Trigonal Mg5C from first principles

Mg5C was derived from Sc5C (R-3m; itself a constructed crystal) by replacing Sc by La, then replacing La by Mg.

Method
Our DFT code relaxed the cell in r2SCAN+D3(BJ), with our DFT code's soft PAW datasets, plane waves to 500 eV, Gaussian smearing of 0.1 eV. A copy was also relaxed with rVV10 (our DFT code) and optPBE-vdW (VASP).

Computing times, on virtual CPUs of a shared AMD EPYC server
Method | k-points | One run
r2SCAN+D3(BJ) (our DFT code) | 12×12×12 | 98 s on 1 CPU
rVV10 (our DFT code) | 12×12×12 | 62 s on 1 CPU
optPBE-vdW (VASP) | 12×12×12 | not given
r2SCAN+SOC (our DFT code) | 12×12×12 | 1.9 min on 2 CPUs
HISS (our DFT code) | 10×10×10 | 78 s on 12 CPUs
One run is the wall time to compute the 6-atom cell from scratch, at fixed geometry with those k-points, plus any analysis of its bands, orbitals and charges, which differs between methods.

The formation energy's elemental references include diamond-cubic C. optPBE-vdW is a nonlocal van der Waals functional whose exchange was fitted to molecular dimers. The density of states is a broadened average over interpolated bands, and can be 20% or more from the value at the Fermi level itself.

Structure
data_Mg5C
_symmetry_space_group_name_H-M 'R-3m'
_symmetry_Int_Tables_number 166
_cell_length_a 3.287
_cell_length_b 3.287
_cell_length_c 37.52
_cell_angle_alpha 90
_cell_angle_beta 90
_cell_angle_gamma 120
loop_
_atom_site_label
_atom_site_fract_x
_atom_site_fract_y
_atom_site_fract_z
C1 0 0 0.5
Mg1 0 0 0
Mg2 0 0 0.1953
Mg3 0 0 0.4008

Properties
Property | r2SCAN+D3(BJ) | rVV10 | optPBE-vdW
Formation energy (eV/atom) | 0.246 | 0.238 | 0.205
Volume per atom (Å³) | 19.51 | 20.06 | 20.28
Bulk modulus (GPa) | n/a | 37 | n/a
Density of states at E_F (states/eV per atom) | 0.44 | 0.49 | 0.49
Highest phonon at Γ (cm⁻¹) | 555 | 515 | n/a

It has no band gap in r2SCAN+D3(BJ), and the states at the Fermi level are mainly C p and Mg p. It has none in HISS either.

Stability
At 0 K, r2SCAN+D3(BJ) finds no imaginary vibration at the zone centre. In r2SCAN+D3(BJ) it is unstable against its elements.